Relaxed structures from a DFT study of interstitial H in amorphous In-Ga-Zn oxide (In:Ga:Zn = 1:4:1)

They can include metastable forms and reference structures, such as a clean host or a free molecule. Learned potentials proposed many of the starting structures, and made any amorphous part.

A periodic cell (Ga48HIn12O102Zn12, charge +1), relaxed in r2SCAN:
175
Lattice="12.8583 0 0 0 12.8583 0 0 0 12.8583" pbc="T T T"
O 2.632 10.898 0.036
Ga 6.133 10.16 0.097
Ga 9.591 2.498 0.194
Ga 11.845 8.105 0.161
Ga 6.473 6.727 0.328
In 1.742 12.787 0.361
O 11.326 1.872 0.573
Ga 3.413 5.161 0.55
O 7.447 11.462 0.615
O 6.03 1.19 0.678
O 8.139 5.879 0.708
O 10.991 6.449 0.689
O 4.101 3.426 0.921
O 6.718 8.519 0.869
Zn 11.92 11.411 0.915
Ga 5.082 12.441 1.241
O 1.44 2.037 1.264
Zn 7.057 4.318 1.482
Ga 9.01 11.38 1.617
O 3.463 0.408 1.698
O 8.657 2.826 1.736
O 5.124 10.592 1.656
O 2.019 8.848 1.781
O 5.851 5.933 1.902
Ga 3.127 2.273 1.986
In 12.56 2.811 2.039
O 11.741 8.852 1.991
O 0.651 11.901 1.972
Zn 7.09 1.509 2.339
O 2.958 5.763 2.289
Zn 3.569 9.757 2.319
Ga 11.277 5.992 2.434
O 10.632 11.884 2.481
O 11.038 4.182 2.627
O 8.812 9.734 2.601
Ga 0.562 8.256 2.685
O 0.173 6.429 2.855
In 6.812 8.827 2.922
O 6.481 3.19 3.016
O 8.278 12.786 2.996
Ga 4.557 6.468 3.056
O 5.677 0.03 3.158
Ga 10.323 8.908 3.227
Ga 9.383 3.534 3.254
O 10.112 7.055 3.436
O 4.649 8.304 3.438
O 11.891 1.318 3.466
Ga 0.329 12.835 3.456
Ga 10.066 0.402 3.648
O 0.936 3.725 3.613
Ga 1.6 5.439 3.563
O 3.719 2.466 3.746
In 3.759 0.061 3.983
O 3.384 10.743 4.112
Ga 6.983 11.981 4.098
O 1.828 0.65 4.234
Ga 5.209 3.543 4.208
O 9.64 2.112 4.437
O 8.537 4.653 4.362
O 0.625 8.869 4.357
O 6.342 10.274 4.419
O 4.678 5.285 4.462
Ga 8.724 6.415 4.504
O 7.243 7.505 4.49
Zn 1.554 10.499 4.729
Zn 1.784 2.494 4.862
O 12.855 11.732 4.931
Ga 4.652 9.584 5.028
Zn 11.684 2.554 5.062
O 2.158 6.301 5.101
O 10.623 9.364 5.073
O 10.007 12.335 5.298
Ga 11.273 11.016 5.497
O 4.539 0.482 5.913
O 11.037 4.128 5.9
O 7.252 12.488 5.884
O 5.514 3.146 6.07
Zn 9.294 3.229 6.141
In 1.106 7.848 6.13
O 9.128 7.06 6.22
O 0.019 1.745 6.274
In 3.917 6.068 6.267
O 12.066 7.004 6.331
O 4.533 8.158 6.303
Ga 10.604 8.065 6.507
O 2.503 2.827 6.579
O 1.645 9.871 6.565
Ga 4.102 2.047 6.734
In 7.176 7.597 6.729
O 4.549 10.692 6.675
Ga 5.644 12.173 6.795
Ga 8.904 12.721 6.767
O 5.914 5.951 6.978
Ga 11.746 5.29 7.091
In 0.356 12.757 7.083
Ga 6.459 4.203 7.261
O 8.254 4.33 7.259
O 11.747 11.289 7.281
O 9.373 1.487 7.46
Ga 2.83 10.809 7.546
O 0.601 4.9 7.615
O 2.282 12.503 7.69
In 0.75 2.848 7.949
O 2.068 7.323 7.895
O 6.55 9.202 7.971
O 9.009 11.306 7.959
O 3.651 4.999 8.085
Ga 4.735 8.781 8.086
O 10.555 8.771 8.213
O 10.64 5.905 8.436
O 4.466 1.954 8.531
Ga 10.619 10.578 8.533
O 6.225 12.358 8.515
Ga 1.968 5.545 8.684
O 11.543 3.218 8.828
Ga 8.98 5.189 8.822
O 7.719 6.638 8.763
O 3.331 9.684 8.927
O 0.546 1.036 9.025
Ga 10.083 2.146 9.041
O 5.997 4.098 9.142
Zn 5.816 6.035 9.198
In 7.405 10.706 9.23
Ga 4.074 3.609 9.326
O 4.606 7.453 9.4
Ga 5.236 0.652 9.613
O 2.085 3.613 9.566
Ga 1.965 8.291 9.583
O 8.927 3.489 9.705
Ga 1.985 0.134 9.779
In 11.337 7.423 9.816
O 0.182 8.828 9.845
O 3.799 12.453 9.868
H 0.174 2.305 10.25
O 1.469 11.271 10.233
O 2.031 6.47 10.277
O 10.995 10.995 10.271
Ga 7.963 7.479 10.42
O 8.3 9.252 10.426
O 10.623 1.026 10.524
Zn 7.263 3.3 10.62
Zn 11.392 4.117 10.572
O 9.318 6.254 10.739
O 7.999 12.045 10.739
O 12.23 5.797 10.833
Ga 12.768 10.539 10.808
O 6.228 1.489 10.901
O 0.062 2.728 11.142
In 3.67 10.787 11.082
O 4.049 3.273 11.171
O 6.456 6.907 11.305
Ga 4.558 7.765 11.251
O 2.788 8.73 11.321
Ga 2.135 3.014 11.391
O 5.352 9.477 11.393
Ga 9.643 12.556 11.393
O 2.199 1.14 11.467
O 10.716 8.309 11.622
Zn 9.69 9.869 11.57
Ga 0.952 6.036 11.694
Ga 12.018 1.25 11.825
Ga 6.996 0.12 12.134
O 10.156 3.978 12.145
O 5.326 11.941 12.229
O 12.687 12.494 12.19
Ga 5.297 2.642 12.446
O 6.727 3.765 12.414
O 8.722 0.983 12.475
O 1.849 4.591 12.488
Ga 9.606 5.707 12.505
O 4.338 6.551 12.648
O 12.786 9.875 12.577
Ga 1.712 9.2 12.836
O 10.065 11.304 12.8
O 0.727 7.438 12.85

A periodic cell (Ga48HIn12O102Zn12, charge +1), relaxed in HSE06:
175
Lattice="12.8583 0 0 0 12.8583 0 0 0 12.8583" pbc="T T T"
O 2.615 10.915 0.014
Ga 11.848 8.102 0.15
Ga 6.119 10.167 0.12
Ga 9.579 2.516 0.202
Ga 6.474 6.746 0.335
In 1.733 12.795 0.368
O 11.315 1.906 0.578
Ga 3.416 5.165 0.55
O 7.444 11.462 0.616
O 6.014 1.191 0.681
O 8.129 5.888 0.7
O 10.977 6.46 0.686
O 4.086 3.423 0.914
O 6.704 8.531 0.902
Zn 11.918 11.439 0.894
Ga 5.061 12.449 1.239
O 1.43 2.043 1.283
Zn 7.044 4.323 1.476
Ga 9.004 11.373 1.611
O 3.452 0.414 1.702
O 8.652 2.848 1.742
O 5.099 10.612 1.653
O 2.023 8.853 1.764
O 5.844 5.938 1.894
Ga 3.12 2.274 1.989
O 11.749 8.836 1.986
O 0.645 11.91 1.971
In 12.558 2.803 2.06
Zn 7.075 1.517 2.342
O 2.965 5.762 2.292
Zn 3.575 9.74 2.342
Ga 11.286 5.997 2.423
O 10.612 11.906 2.456
O 11.047 4.188 2.618
O 8.826 9.728 2.6
Ga 0.574 8.246 2.666
O 0.183 6.423 2.837
In 6.831 8.819 2.943
O 6.481 3.2 3.03
O 8.265 12.787 3.006
Ga 4.561 6.466 3.057
O 5.662 0.032 3.166
Ga 10.336 8.901 3.22
Ga 9.401 3.539 3.251
O 10.122 7.053 3.436
O 4.663 8.299 3.446
O 11.895 1.309 3.471
Ga 0.336 12.835 3.459
Ga 10.056 0.4 3.641
O 0.94 3.727 3.615
Ga 1.603 5.435 3.56
O 3.718 2.478 3.743
In 3.756 0.053 3.99
O 3.386 10.739 4.125
Ga 6.972 11.988 4.1
O 1.838 0.651 4.222
Ga 5.203 3.549 4.213
O 0.663 8.832 4.343
O 9.651 2.114 4.427
O 8.573 4.657 4.371
O 6.341 10.276 4.406
O 4.686 5.294 4.468
Ga 8.74 6.42 4.51
O 7.263 7.507 4.503
Zn 1.548 10.478 4.736
Zn 1.797 2.494 4.857
O 0.004 11.723 4.919
Ga 4.658 9.583 5.032
Zn 11.667 2.518 5.094
O 2.163 6.278 5.106
O 10.652 9.367 5.061
O 10.006 12.334 5.291
Ga 11.28 11.028 5.489
O 4.546 0.483 5.911
O 11.044 4.113 5.921
O 7.249 12.475 5.89
O 5.502 3.158 6.076
Zn 9.277 3.27 6.123
In 1.116 7.826 6.121
O 9.14 7.079 6.218
O 0.013 1.724 6.297
In 3.924 6.077 6.266
O 12.076 6.998 6.336
O 4.518 8.163 6.304
Ga 10.624 8.07 6.496
O 2.494 2.791 6.589
O 1.644 9.839 6.564
Ga 4.105 2.044 6.736
In 7.197 7.589 6.746
O 4.551 10.688 6.674
Ga 5.64 12.169 6.798
Ga 8.906 12.724 6.762
O 5.914 5.97 6.987
Ga 11.75 5.288 7.096
In 0.363 12.755 7.11
Ga 6.44 4.217 7.269
O 8.233 4.337 7.267
O 11.747 11.305 7.268
O 9.366 1.483 7.467
Ga 2.825 10.783 7.538
O 0.593 4.882 7.631
O 2.276 12.469 7.686
O 2.074 7.305 7.883
In 0.749 2.839 7.952
O 6.557 9.195 7.965
O 9.018 11.308 7.954
O 3.65 4.984 8.064
Ga 4.743 8.774 8.083
O 10.58 8.771 8.197
O 10.642 5.898 8.441
O 4.483 1.95 8.528
Ga 10.629 10.576 8.515
O 6.204 12.334 8.523
Ga 1.976 5.534 8.672
Ga 8.979 5.187 8.823
O 7.724 6.637 8.773
O 11.546 3.197 8.852
O 3.335 9.67 8.919
O 0.564 1.032 9.022
Ga 10.076 2.146 9.043
O 5.984 4.108 9.143
Zn 5.826 6.045 9.215
In 7.422 10.714 9.217
Ga 4.072 3.601 9.32
O 4.612 7.46 9.41
Ga 5.225 0.64 9.615
O 2.092 3.606 9.56
Ga 1.984 8.272 9.571
O 8.916 3.489 9.696
Ga 1.972 0.126 9.809
In 11.343 7.415 9.809
O 0.197 8.794 9.824
O 3.784 12.454 9.89
O 11.025 10.97 10.244
O 1.456 11.263 10.231
H 0.166 2.32 10.256
O 2.037 6.46 10.262
Ga 7.968 7.49 10.422
O 8.302 9.262 10.408
O 10.611 1.03 10.543
Zn 7.249 3.285 10.613
Zn 11.397 4.124 10.582
O 9.318 6.267 10.743
O 7.993 12.05 10.739
O 12.238 5.805 10.831
Ga 12.776 10.479 10.773
O 6.217 1.477 10.899
O 0.062 2.733 11.147
In 3.667 10.786 11.088
O 4.049 3.257 11.162
O 6.465 6.935 11.315
Ga 4.554 7.773 11.26
O 2.782 8.73 11.316
Ga 2.14 3.017 11.385
O 5.331 9.481 11.427
Ga 9.611 12.59 11.42
O 2.189 1.146 11.478
Zn 9.72 9.884 11.526
O 10.735 8.317 11.602
Ga 0.962 6.044 11.684
Ga 12.008 1.27 11.839
Ga 6.977 0.119 12.137
O 10.133 3.986 12.137
O 5.323 11.945 12.236
O 12.692 12.535 12.218
Ga 5.289 2.643 12.447
O 6.719 3.755 12.411
O 8.696 1.007 12.483
O 1.863 4.601 12.472
Ga 9.596 5.713 12.504
O 4.343 6.547 12.64
O 12.785 9.876 12.559
O 0.725 7.441 12.841
Ga 1.709 9.216 12.828
O 10.053 11.318 12.78

A periodic cell (Ga48HIn12O102Zn12, charge -1), relaxed in r2SCAN:
175
Lattice="12.8583 0 0 0 12.8583 0 0 0 12.8583" pbc="T T T"
O 0.794 7.372 0.005
Ga 11.912 8.117 0.103
Ga 6.132 10.184 0.113
O 2.7 10.826 0.123
Ga 9.555 2.406 0.294
Ga 6.507 6.667 0.298
In 1.719 12.699 0.363
Ga 3.449 5.182 0.538
O 11.061 6.437 0.637
O 7.426 11.496 0.614
O 8.188 5.902 0.678
O 5.977 1.204 0.75
O 11.073 1.474 0.754
O 6.668 8.511 0.833
Zn 11.67 12.269 0.906
O 3.998 3.43 1.032
In 12.49 2.922 1.152
Ga 5.031 12.476 1.345
O 1.313 1.763 1.386
Ga 8.962 11.395 1.641
O 5.166 10.601 1.717
O 3.403 0.411 1.832
O 8.623 2.838 1.809
O 2.002 8.865 1.825
Zn 7.265 4.492 1.909
O 11.708 8.866 1.914
O 6 6.045 2.006
O 0.519 11.977 1.954
Ga 2.919 2.339 2.067
O 3.1 6.016 2.192
Zn 3.559 9.798 2.314
Zn 7.078 1.561 2.411
Ga 11.322 5.972 2.387
O 11.202 4.13 2.512
O 8.774 9.715 2.547
O 10.534 11.912 2.518
O 1.278 3.991 2.616
Ga 0.485 8.367 2.677
O 0.164 6.535 2.867
In 6.773 8.864 2.891
O 8.211 12.789 3.015
O 6.3 3.166 3.073
Ga 4.658 6.515 3.114
Ga 10.309 8.913 3.143
O 5.608 0.054 3.256
Ga 9.604 3.472 3.27
Ga 0.273 0.122 3.414
H 0.876 3.511 3.412
Ga 1.714 5.653 3.369
O 10.17 7.067 3.384
O 4.654 8.351 3.47
O 11.756 1.313 3.629
Ga 10.035 0.456 3.723
O 8.48 4.818 3.723
O 3.521 2.459 3.874
In 3.678 0.093 4.061
O 3.378 10.751 4.13
Ga 6.949 12.007 4.139
Ga 5.068 3.515 4.286
Ga 8.72 6.447 4.374
O 0.534 8.905 4.373
O 9.381 2.103 4.464
O 4.631 5.295 4.501
O 7.243 7.539 4.473
O 6.346 10.284 4.452
O 1.705 0.502 4.582
Zn 1.521 10.511 4.657
O 12.746 11.652 4.761
Zn 1.717 2.554 4.995
Zn 12.195 2.723 5.037
O 2.167 6.327 5.025
O 10.536 9.315 5.016
Ga 4.655 9.601 5.041
O 9.908 12.277 5.314
Ga 11.192 10.97 5.433
O 10.985 4.062 5.817
O 7.22 12.486 5.932
O 4.474 0.454 6.014
O 9.137 6.943 6.138
In 1.105 7.844 6.088
Zn 9.407 2.964 6.239
O 5.359 3.14 6.151
In 3.874 6.095 6.336
O 12.08 6.956 6.266
O 4.604 8.15 6.298
Ga 10.592 7.999 6.426
O 1.707 9.859 6.499
In 0.461 12.696 6.63
O 12.36 1.6 6.682
In 7.193 7.537 6.701
O 4.543 10.675 6.741
O 2.283 2.443 6.806
Ga 5.633 12.166 6.848
Ga 8.88 12.661 6.814
Ga 4.007 2.002 6.867
Ga 11.735 5.243 6.983
O 5.903 5.918 7.015
O 8.243 4.22 7.184
O 11.822 11.191 7.164
Ga 6.429 4.157 7.295
O 9.25 1.431 7.559
O 0.513 4.745 7.635
Ga 2.808 10.779 7.589
O 2.141 7.172 7.783
O 2.117 12.432 7.804
O 3.578 4.822 8.033
O 6.615 9.166 7.977
O 9.065 11.25 7.99
O 10.584 8.689 8.139
Ga 4.8 8.78 8.074
In 0.55 2.679 8.167
O 10.643 5.826 8.358
Ga 10.722 10.511 8.446
O 6.277 12.346 8.544
O 4.451 1.927 8.639
Ga 1.908 5.394 8.646
O 7.8 6.601 8.743
Ga 8.997 5.099 8.762
O 3.325 9.582 8.897
Ga 9.98 2.113 9.115
O 11.493 3.127 9.087
O 5.967 4.096 9.181
Zn 5.92 6.032 9.276
In 7.457 10.674 9.265
O 0.474 0.947 9.423
Ga 4.05 3.588 9.421
O 4.645 7.423 9.381
Ga 2.08 8.166 9.533
O 1.997 3.549 9.63
Ga 5.255 0.604 9.654
O 8.836 3.471 9.739
O 0.287 8.69 9.727
Ga 2.038 0.026 9.797
In 11.372 7.329 9.754
O 3.852 12.326 9.789
O 2.089 6.378 10.212
O 11.16 10.868 10.168
O 1.592 11.16 10.318
O 10.582 0.921 10.448
Ga 8.103 7.466 10.402
O 8.427 9.241 10.418
Zn 7.207 3.312 10.732
O 9.4 6.183 10.732
Ga 0.008 10.368 10.74
Zn 11.553 3.986 10.81
O 12.296 5.739 10.794
O 7.929 12.046 10.771
Ga 12.399 1.096 11.029
O 6.15 1.49 10.957
In 3.682 10.749 11.13
O 6.555 6.93 11.248
Ga 4.664 7.769 11.237
O 3.983 3.308 11.265
O 2.873 8.643 11.337
Ga 2.037 2.954 11.437
O 5.42 9.509 11.354
O 2.295 1.066 11.489
O 10.784 8.285 11.546
Zn 9.879 9.933 11.504
Ga 9.531 12.666 11.462
Ga 1.007 6.023 11.662
O 0.057 2.776 11.775
O 12.713 12.526 12.094
Ga 6.889 0.141 12.169
O 10.273 3.908 12.342
O 5.248 11.949 12.307
O 8.55 1.108 12.368
O 6.655 3.845 12.478
O 1.877 4.62 12.527
Ga 9.657 5.664 12.511
O 0.036 9.77 12.479
Ga 5.251 2.709 12.583
O 4.501 6.479 12.6
Ga 1.761 9.133 12.845
O 10.03 11.405 12.761

A periodic cell (Ga48HIn12O102Zn12, charge -1), relaxed in HSE06:
175
Lattice="12.8583 0 0 0 12.8583 0 0 0 12.8583" pbc="T T T"
Ga 11.913 8.116 0.097
Ga 6.12 10.188 0.135
O 2.675 10.852 0.101
Ga 9.541 2.426 0.294
Ga 6.501 6.68 0.309
In 1.7 12.715 0.358
Ga 3.45 5.187 0.544
O 11.037 6.454 0.64
O 7.423 11.492 0.618
O 5.97 1.209 0.743
O 8.172 5.907 0.686
O 11.056 1.516 0.789
O 6.662 8.52 0.864
Zn 11.655 12.307 0.917
O 4.016 3.441 1.026
In 12.507 2.913 1.156
O 1.354 1.805 1.327
Ga 5.022 12.483 1.335
Ga 8.957 11.391 1.639
O 5.141 10.618 1.71
O 3.403 0.412 1.836
O 8.612 2.86 1.806
O 2.006 8.875 1.807
O 11.719 8.863 1.915
Zn 7.278 4.531 1.976
O 5.992 6.058 2.017
O 0.51 12.03 1.958
Ga 2.95 2.328 2.051
O 3.097 6.008 2.203
Zn 3.566 9.781 2.341
Zn 7.07 1.575 2.404
Ga 11.326 5.978 2.379
O 11.199 4.138 2.487
O 10.515 11.92 2.515
O 1.248 4 2.603
O 8.784 9.71 2.552
Ga 0.498 8.363 2.663
O 0.167 6.538 2.856
In 6.789 8.851 2.911
O 8.202 12.79 3.021
O 6.313 3.176 3.103
Ga 4.648 6.513 3.123
Ga 10.321 8.913 3.14
O 5.6 0.054 3.256
Ga 9.615 3.472 3.255
Ga 0.272 0.12 3.449
H 0.866 3.517 3.392
Ga 1.702 5.642 3.371
O 10.182 7.071 3.39
O 4.667 8.346 3.48
Ga 10.028 0.456 3.724
O 11.75 1.295 3.654
O 8.514 4.831 3.73
O 3.53 2.461 3.858
In 3.681 0.085 4.059
O 3.383 10.745 4.143
Ga 6.941 12.013 4.137
Ga 5.06 3.517 4.292
O 9.382 2.11 4.448
Ga 8.741 6.457 4.387
O 0.578 8.881 4.361
O 6.344 10.286 4.438
O 4.631 5.298 4.511
O 7.265 7.544 4.489
O 1.724 0.479 4.585
Zn 1.526 10.499 4.68
O 12.755 11.646 4.784
Zn 1.733 2.554 4.997
Zn 12.204 2.73 5.05
O 2.167 6.31 5.025
O 10.567 9.316 5.012
Ga 4.662 9.599 5.046
O 9.902 12.273 5.313
Ga 11.191 10.978 5.437
O 10.983 4.058 5.844
O 7.217 12.47 5.936
O 4.486 0.45 6.008
O 9.144 6.966 6.146
In 1.113 7.824 6.08
Zn 9.393 2.966 6.227
O 5.351 3.143 6.152
In 3.872 6.098 6.339
O 12.088 6.954 6.279
O 4.587 8.151 6.3
Ga 10.61 8.005 6.427
O 1.698 9.829 6.511
O 12.372 1.591 6.699
In 7.204 7.529 6.714
O 4.538 10.671 6.738
In 0.454 12.695 6.65
O 2.292 2.426 6.816
Ga 5.63 12.155 6.848
Ga 8.879 12.661 6.81
Ga 4.013 1.991 6.866
Ga 11.74 5.241 6.995
O 5.899 5.934 7.015
O 8.22 4.225 7.166
O 11.812 11.201 7.164
Ga 6.409 4.17 7.291
O 9.257 1.427 7.553
Ga 2.802 10.756 7.586
O 0.511 4.739 7.652
O 2.149 7.157 7.771
O 2.102 12.399 7.806
O 3.581 4.816 8.025
O 6.615 9.155 7.972
O 9.067 11.25 7.985
O 10.597 8.69 8.136
Ga 4.801 8.764 8.074
In 0.557 2.676 8.167
O 10.639 5.823 8.364
Ga 10.721 10.509 8.442
O 6.258 12.313 8.548
O 4.468 1.914 8.632
Ga 1.918 5.387 8.64
Ga 8.989 5.092 8.732
O 7.798 6.588 8.753
O 3.327 9.565 8.889
Ga 9.993 2.112 9.106
O 11.507 3.114 9.1
O 5.954 4.097 9.165
Zn 5.921 6.03 9.296
In 7.471 10.676 9.255
O 0.478 0.949 9.419
Ga 4.042 3.567 9.413
O 4.651 7.426 9.396
Ga 2.086 8.156 9.523
O 2.007 3.544 9.627
Ga 5.246 0.584 9.655
O 8.838 3.471 9.703
O 0.29 8.661 9.71
Ga 2.021 0.007 9.804
In 11.361 7.317 9.763
O 3.838 12.319 9.802
O 2.088 6.377 10.199
O 11.173 10.858 10.155
O 1.576 11.144 10.313
Ga 8.098 7.466 10.406
O 8.419 9.241 10.405
O 10.578 0.927 10.451
Zn 7.2 3.283 10.689
O 9.402 6.209 10.749
Ga 0.009 10.317 10.71
Zn 11.551 3.997 10.816
O 12.301 5.748 10.797
O 7.939 12.039 10.771
O 6.163 1.464 10.937
Ga 12.401 1.111 11.018
In 3.676 10.752 11.141
Ga 4.655 7.776 11.249
O 3.983 3.27 11.254
O 6.554 6.948 11.261
O 2.864 8.645 11.335
Ga 2.037 2.947 11.435
O 5.393 9.509 11.392
O 2.273 1.059 11.476
O 10.802 8.303 11.534
Zn 9.879 9.942 11.488
Ga 9.528 12.678 11.47
Ga 1.015 6.03 11.654
O 0.054 2.787 11.778
O 12.701 12.574 12.117
Ga 6.89 0.137 12.166
O 10.239 3.919 12.322
O 5.253 11.953 12.307
O 8.55 1.109 12.379
O 6.661 3.84 12.424
O 1.899 4.632 12.505
Ga 9.637 5.669 12.517
O 0.036 9.765 12.461
Ga 5.263 2.722 12.573
O 4.504 6.483 12.608
Ga 1.757 9.15 12.836
O 10.021 11.412 12.757
O 0.789 7.374 12.856

A periodic cell (Ga48HIn12O102Zn12, charge -1), relaxed in r2SCAN:
175
Lattice="12.8583 0 0 0 12.8583 0 0 0 12.8583" pbc="T T T"
O 0.762 7.392 0.044
O 2.622 10.895 0.041
Ga 6.117 10.209 0.149
Ga 11.889 8.129 0.177
In 1.755 12.794 0.22
Ga 9.659 2.417 0.27
Ga 6.468 6.744 0.367
O 1.56 2.063 0.626
Ga 3.349 5.238 0.607
O 7.438 11.497 0.623
O 5.959 1.232 0.698
O 11.216 1.552 0.741
O 8.141 5.886 0.715
O 11.034 6.424 0.698
Zn 11.672 12.362 0.846
O 6.713 8.558 0.893
O 4.084 3.552 1.043
Ga 4.956 12.51 1.28
Zn 7.051 4.35 1.537
In 12.616 2.711 1.709
O 8.641 2.86 1.738
O 5.079 10.65 1.67
Ga 8.992 11.409 1.654
O 3.348 0.489 1.769
O 2.031 8.873 1.815
O 0.505 12.352 1.862
Ga 2.879 2.501 2.012
O 5.963 6.065 2.038
O 11.805 8.735 2.025
O 2.98 5.898 2.332
Zn 7.058 1.539 2.364
Ga 11.34 5.941 2.433
Zn 3.587 9.757 2.378
O 10.597 12.013 2.521
O 1.42 3.629 2.596
O 11.143 4.122 2.638
O 8.865 9.723 2.582
Ga 0.628 8.145 2.716
O 0.211 6.34 2.963
In 6.837 8.772 2.95
O 8.244 12.785 2.996
O 6.483 3.219 3.055
Ga 4.564 6.482 3.129
O 5.652 0.062 3.153
Ga 9.462 3.517 3.239
Ga 10.365 8.853 3.19
O 10.133 7.009 3.426
Ga 0.349 0.131 3.519
O 4.671 8.333 3.492
O 11.963 1.507 3.581
Ga 1.637 5.245 3.584
Ga 10.04 0.486 3.704
O 3.725 2.465 3.748
In 3.747 0.209 3.998
O 3.401 10.791 4.143
Ga 6.945 11.986 4.074
Ga 5.202 3.513 4.261
O 9.507 2.104 4.427
O 8.609 4.639 4.36
O 0.623 8.88 4.354
O 6.362 10.265 4.4
O 1.802 0.693 4.457
O 4.717 5.276 4.516
Ga 8.754 6.397 4.514
O 7.283 7.501 4.547
Zn 1.576 10.499 4.712
O 12.843 11.733 4.874
O 0.942 4.04 5.018
O 2.26 6.377 5.039
O 10.626 9.333 5.046
Zn 12.068 2.813 5.054
Ga 4.676 9.609 5.052
O 10.03 12.356 5.323
Zn 2.041 2.418 5.439
Ga 11.255 10.997 5.438
O 4.585 0.494 5.929
H 0.939 4.49 5.89
O 7.274 12.444 5.856
O 11.004 4.074 5.988
O 5.546 3.117 6.122
Zn 9.248 3.222 6.096
In 1.15 7.838 6.094
O 9.168 7.021 6.237
In 3.928 6.079 6.309
O 12.1 6.978 6.343
O 4.596 8.16 6.325
O 0.178 1.844 6.522
Ga 10.635 8.049 6.499
O 1.676 9.88 6.554
Ga 3.967 2.098 6.711
O 4.59 10.696 6.712
In 7.213 7.537 6.788
Ga 5.671 12.203 6.794
Ga 8.884 12.71 6.771
In 0.354 12.716 6.957
Ga 11.691 5.295 7.124
O 5.901 5.937 7.086
O 11.778 11.232 7.217
Ga 6.428 4.168 7.344
O 8.239 4.299 7.329
O 9.261 1.502 7.448
O 0.545 4.776 7.629
Ga 2.88 10.776 7.558
O 2.242 12.472 7.7
O 2.087 7.238 7.855
O 3.548 4.812 7.999
O 6.591 9.169 8.023
O 9.049 11.299 7.967
Ga 4.784 8.724 8.119
O 10.569 8.749 8.197
In 0.427 2.784 8.421
O 4.38 1.904 8.535
O 10.615 5.926 8.459
Ga 10.666 10.553 8.507
O 6.348 12.41 8.474
Ga 1.942 5.467 8.673
O 7.746 6.632 8.825
Ga 8.987 5.162 8.903
O 3.335 9.585 8.899
O 11.334 3.239 8.961
O 0.34 0.737 9.118
Ga 9.86 2.161 9.056
O 5.891 4.071 9.221
In 7.441 10.708 9.243
Zn 5.88 6.001 9.34
Ga 3.969 3.512 9.41
O 4.625 7.399 9.44
Ga 5.253 0.623 9.567
O 2.001 3.561 9.619
Ga 1.981 8.245 9.567
Ga 2.08 12.822 9.631
O 3.923 12.251 9.698
O 8.793 3.489 9.808
In 11.355 7.413 9.849
O 0.203 8.764 9.828
O 2.038 6.437 10.243
O 11.065 10.925 10.232
O 1.557 11.128 10.177
O 10.535 0.921 10.33
O 8.383 9.275 10.445
Ga 8.031 7.505 10.472
Zn 7.144 3.269 10.72
Ga 12.381 0.988 10.83
Zn 11.496 3.998 10.812
O 12.246 5.761 10.818
O 9.336 6.216 10.784
O 7.929 12.048 10.771
O 6.175 1.473 10.887
Ga 12.817 10.547 10.858
In 3.68 10.755 11.103
O 2.197 0.966 11.197
O 0.021 2.689 11.271
O 3.897 3.145 11.259
O 6.503 6.938 11.33
Ga 4.586 7.774 11.287
O 2.819 8.687 11.344
O 5.38 9.492 11.425
Ga 9.544 12.659 11.413
Ga 1.931 2.861 11.586
Zn 9.811 9.943 11.572
Ga 0.96 6.039 11.684
O 10.702 8.293 11.666
O 12.677 12.436 11.938
Ga 6.902 0.159 12.149
O 10.21 3.94 12.29
O 5.252 11.977 12.272
O 8.616 1.103 12.384
O 6.59 3.837 12.469
O 1.858 4.658 12.493
O 12.841 9.804 12.55
Ga 5.167 2.713 12.57
Ga 9.629 5.681 12.554
O 4.411 6.558 12.696
O 10.04 11.449 12.792
Ga 1.722 9.175 12.857
